Relaxed structures from a DFT study of the etch step (*O)(*Si)(*SiF)SiF + HF(g) → (*O)(*Si)SiF2 + *SiHF (HF breaking the Si-Si dimer bond; O inserted in one of its back bonds) on Si(100)-(2×1), with one F on each dimer atom

They can include metastable forms, forms that only their symmetry keeps from distorting, and reference structures, such as a clean host or a free molecule. Many lattices were held, and may come from another functional. Learned potentials proposed many of the starting structures, and made any amorphous part.

A slab (9 F, 17 H, 1 O and 56 Si atoms), relaxed in r2SCAN+rVV10 with the first 32 atoms held:
83
Lattice="10.8715 0 0 0 10.8715 0 0 0 25" pbc="T T F"
H 0.806 0.806 6.004
H 6.24 0.804 6
H 1.912 1.912 6.004
H 7.35 1.914 6
H 3.523 3.523 6.004
H 8.957 3.522 6
H 4.63 4.63 6.004
H 10.068 4.632 6
H 0.804 6.24 6
H 6.241 6.241 6.004
H 1.914 7.35 6
H 7.348 7.348 6.004
H 3.522 8.957 6
H 8.959 8.959 6.004
H 4.632 10.068 6
H 10.066 10.066 6.004
Si 0 0 6.927
Si 5.436 0 6.927
Si 2.718 2.718 6.927
Si 8.154 2.718 6.927
Si 0 5.436 6.927
Si 5.436 5.436 6.927
Si 2.718 8.154 6.927
Si 8.154 8.154 6.927
Si 4.077 1.359 8.286
Si 9.513 1.359 8.286
Si 1.359 4.077 8.286
Si 6.795 4.077 8.286
Si 4.077 6.795 8.286
Si 9.513 6.795 8.286
Si 1.359 9.513 8.286
Si 6.795 9.513 8.286
Si 8.131 0.02 9.642
Si 5.447 2.703 9.644
Si 10.858 2.733 9.637
Si 8.169 5.418 9.629
Si 2.702 5.453 9.643
Si 0.028 8.124 9.641
Si 5.414 8.176 9.645
Si 2.735 10.859 9.651
Si 1.369 1.38 10.949
Si 4.079 4.087 10.945
Si 6.802 6.796 10.921
Si 9.521 9.508 10.913
Si 9.499 4.066 11.037
Si 6.779 1.356 11.063
Si 1.363 6.779 11.076
Si 4.07 9.511 11.077
Si 8.157 8.163 12.245
Si 0.014 10.854 12.239
Si 2.703 2.768 12.301
Si 5.465 5.434 12.257
Si 8.159 2.706 12.434
Si 10.835 5.419 12.433
Si 5.413 0.019 12.473
Si 2.727 8.134 12.472
Si 9.533 1.244 13.681
Si 6.786 4.131 13.718
Si 4.218 6.774 13.721
Si 9.464 6.858 13.707
Si 6.858 9.476 13.706
Si 1.316 9.563 13.72
Si 4.002 1.451 13.756
Si 1.243 3.947 13.755
Si 2.198 0.493 14.947
Si 0.403 2.116 14.944
Si 7.679 5.949 14.922
Si 5.999 7.684 14.915
Si 10.378 8.653 14.915
Si 8.652 10.346 14.912
Si 5.025 3.206 14.962
O 1.995 4.806 14.951
Si 3.572 5.104 15.231
F 2.613 0.036 16.431
F 10.831 2.521 16.428
F 5.506 2.686 16.419
F 8.062 5.554 16.429
F 5.601 8.08 16.418
F 10.761 8.264 16.424
F 8.275 10.759 16.417
F 3.728 5.609 16.73
F 2.83 2.801 16.96
H 3.534 2.452 17.455

A slab (9 F, 17 H, 1 O and 56 Si atoms), relaxed in r2SCAN+rVV10 with the first 32 atoms held:
83
Lattice="10.8715 0 0 0 10.8715 0 0 0 25" pbc="T T F"
H 0.806 0.806 6.004
H 6.24 0.804 6
H 1.912 1.912 6.004
H 7.35 1.914 6
H 3.523 3.523 6.004
H 8.957 3.522 6
H 4.63 4.63 6.004
H 10.068 4.632 6
H 0.804 6.24 6
H 6.241 6.241 6.004
H 1.914 7.35 6
H 7.348 7.348 6.004
H 3.522 8.957 6
H 8.959 8.959 6.004
H 4.632 10.068 6
H 10.066 10.066 6.004
Si 0 0 6.927
Si 5.436 0 6.927
Si 2.718 2.718 6.927
Si 8.154 2.718 6.927
Si 0 5.436 6.927
Si 5.436 5.436 6.927
Si 2.718 8.154 6.927
Si 8.154 8.154 6.927
Si 4.077 1.359 8.286
Si 9.513 1.359 8.286
Si 1.359 4.077 8.286
Si 6.795 4.077 8.286
Si 4.077 6.795 8.286
Si 9.513 6.795 8.286
Si 1.359 9.513 8.286
Si 6.795 9.513 8.286
Si 8.132 0.019 9.642
Si 5.448 2.703 9.643
Si 10.859 2.733 9.638
Si 8.169 5.418 9.63
Si 2.701 5.454 9.642
Si 0.027 8.126 9.641
Si 5.415 8.177 9.646
Si 2.736 10.856 9.65
Si 1.368 1.375 10.948
Si 4.079 4.087 10.94
Si 6.803 6.797 10.924
Si 9.52 9.509 10.916
Si 9.499 4.066 11.038
Si 6.778 1.356 11.063
Si 1.362 6.78 11.074
Si 4.07 9.511 11.08
Si 8.159 8.161 12.249
Si 0.013 10.856 12.244
Si 2.708 2.762 12.291
Si 5.463 5.431 12.255
Si 8.155 2.706 12.434
Si 10.834 5.424 12.431
Si 5.413 0.02 12.476
Si 2.722 8.135 12.475
Si 9.519 1.239 13.685
Si 1.239 3.935 13.732
Si 6.782 4.133 13.717
Si 4.218 6.774 13.72
Si 9.468 6.859 13.715
Si 6.854 9.472 13.709
Si 1.312 9.562 13.727
Si 4.004 1.456 13.759
Si 2.194 0.499 14.942
Si 0.396 2.115 14.928
O 2.008 4.758 14.944
Si 7.683 5.943 14.926
Si 6.001 7.677 14.917
Si 10.376 8.656 14.93
Si 8.643 10.341 14.919
Si 5.042 3.195 14.985
Si 3.575 5.093 15.215
F 2.589 0.109 16.445
F 0.017 2.533 16.425
F 5.529 2.687 16.427
F 8.055 5.546 16.431
F 5.587 8.06 16.418
F 10.762 8.289 16.436
F 8.264 10.757 16.42
F 3.652 5.585 16.742
H 1.952 5.754 17.739
F 1.027 5.743 17.766

A slab (9 F, 17 H, 1 O and 56 Si atoms), relaxed in r2SCAN+rVV10 with the first 32 atoms held:
83
Lattice="10.8715 0 0 0 10.8715 0 0 0 25" pbc="T T F"
H 0.806 0.806 6.004
H 6.24 0.804 6
H 1.912 1.912 6.004
H 7.35 1.914 6
H 3.523 3.523 6.004
H 8.957 3.522 6
H 4.63 4.63 6.004
H 10.068 4.632 6
H 0.804 6.24 6
H 6.241 6.241 6.004
H 1.914 7.35 6
H 7.348 7.348 6.004
H 3.522 8.957 6
H 8.959 8.959 6.004
H 4.632 10.068 6
H 10.066 10.066 6.004
Si 0 0 6.927
Si 5.436 0 6.927
Si 2.718 2.718 6.927
Si 8.154 2.718 6.927
Si 0 5.436 6.927
Si 5.436 5.436 6.927
Si 2.718 8.154 6.927
Si 8.154 8.154 6.927
Si 4.077 1.359 8.286
Si 9.513 1.359 8.286
Si 1.359 4.077 8.286
Si 6.795 4.077 8.286
Si 4.077 6.795 8.286
Si 9.513 6.795 8.286
Si 1.359 9.513 8.286
Si 6.795 9.513 8.286
Si 8.131 0.02 9.642
Si 5.446 2.704 9.644
Si 10.858 2.733 9.638
Si 8.17 5.418 9.63
Si 2.702 5.453 9.643
Si 0.028 8.124 9.641
Si 5.414 8.176 9.645
Si 2.735 10.859 9.651
Si 1.369 1.379 10.949
Si 4.079 4.087 10.945
Si 6.802 6.796 10.922
Si 9.521 9.508 10.913
Si 9.5 4.066 11.038
Si 6.778 1.357 11.063
Si 1.363 6.779 11.076
Si 4.07 9.511 11.078
Si 8.156 8.163 12.244
Si 0.015 10.853 12.24
Si 2.703 2.769 12.3
Si 5.465 5.433 12.258
Si 8.157 2.706 12.434
Si 10.836 5.42 12.434
Si 5.411 0.02 12.474
Si 2.727 8.133 12.474
Si 9.529 1.242 13.679
Si 6.784 4.131 13.719
Si 4.216 6.771 13.723
Si 9.463 6.858 13.707
Si 6.856 9.475 13.706
Si 1.316 9.562 13.724
Si 4.001 1.453 13.756
Si 1.243 3.946 13.755
Si 2.195 0.497 14.945
Si 0.397 2.116 14.94
Si 7.678 5.948 14.923
Si 5.997 7.683 14.915
Si 10.376 8.652 14.917
Si 8.649 10.344 14.912
Si 5.027 3.203 14.97
O 1.998 4.797 14.956
Si 3.573 5.1 15.237
F 2.61 0.056 16.436
F 10.821 2.519 16.424
F 5.524 2.672 16.413
F 8.062 5.552 16.429
F 5.598 8.083 16.417
F 10.76 8.262 16.425
F 8.271 10.757 16.416
F 3.725 5.613 16.733
F 2.812 2.804 16.957
H 3.417 2.357 17.499

A slab (9 F, 17 H, 1 O and 56 Si atoms), relaxed in r2SCAN+rVV10 with the first 32 atoms held:
83
Lattice="10.8715 0 0 0 10.8715 0 0 0 25" pbc="T T F"
H 0.806 0.806 6.004
H 6.24 0.804 6
H 1.912 1.912 6.004
H 7.35 1.914 6
H 3.523 3.523 6.004
H 8.958 3.522 6
H 4.63 4.63 6.004
H 10.068 4.632 6
H 0.804 6.24 6
H 6.241 6.241 6.004
H 7.348 7.348 6.004
H 1.914 7.35 6
H 3.522 8.958 6
H 8.959 8.959 6.004
H 4.632 10.068 6
H 10.066 10.066 6.004
Si 0 0 6.927
Si 5.436 0 6.927
Si 2.718 2.718 6.927
Si 8.154 2.718 6.927
Si 0 5.436 6.927
Si 5.436 5.436 6.927
Si 2.718 8.154 6.927
Si 8.154 8.154 6.927
Si 4.077 1.359 8.286
Si 9.513 1.359 8.286
Si 1.359 4.077 8.286
Si 6.795 4.077 8.286
Si 4.077 6.795 8.286
Si 9.513 6.795 8.286
Si 1.359 9.513 8.286
Si 6.795 9.513 8.286
Si 8.134 0.02 9.644
Si 5.454 2.7 9.638
Si 10.862 2.733 9.644
Si 8.168 5.419 9.647
Si 2.696 5.457 9.641
Si 0.023 8.128 9.642
Si 5.424 8.159 9.641
Si 2.729 10.87 9.636
Si 4.069 4.073 10.925
Si 9.514 9.504 10.923
Si 1.364 1.369 10.958
Si 6.779 6.773 10.961
Si 4.078 9.524 11.022
Si 6.792 1.368 11.064
Si 9.523 4.076 11.053
Si 1.363 6.79 11.074
Si 2.73 2.748 12.29
Si 5.407 5.393 12.294
Si 8.155 8.148 12.258
Si 10.87 10.86 12.259
Si 8.159 2.735 12.442
Si 2.722 8.197 12.417
Si 5.419 10.866 12.428
Si -0.001 5.424 12.468
Si 9.528 1.274 13.701
Si 4.004 1.385 13.714
Si 6.748 4.124 13.743
Si 9.458 6.843 13.729
Si 4.211 6.87 13.662
Si 1.294 9.548 13.73
Si 6.876 9.503 13.7
Si 1.321 3.933 13.756
Si 2.199 0.471 14.935
Si 0.429 2.124 14.931
Si 7.653 5.95 14.938
Si 6.003 7.724 14.9
Si 10.347 8.658 14.927
Si 8.659 10.364 14.919
Si 5.46 2.648 15.05
O 2.175 4.653 14.977
Si 3.019 5.954 15.406
F 6.525 1.587 15.64
F 2.019 7.062 15.942
H 4.782 3.294 16.193
F 2.618 0.098 16.438
F 0.054 2.548 16.433
F 8.025 5.561 16.448
F 5.537 8.107 16.387
F 10.616 8.347 16.473
F 8.362 10.667 16.462
F 3.943 5.558 16.625
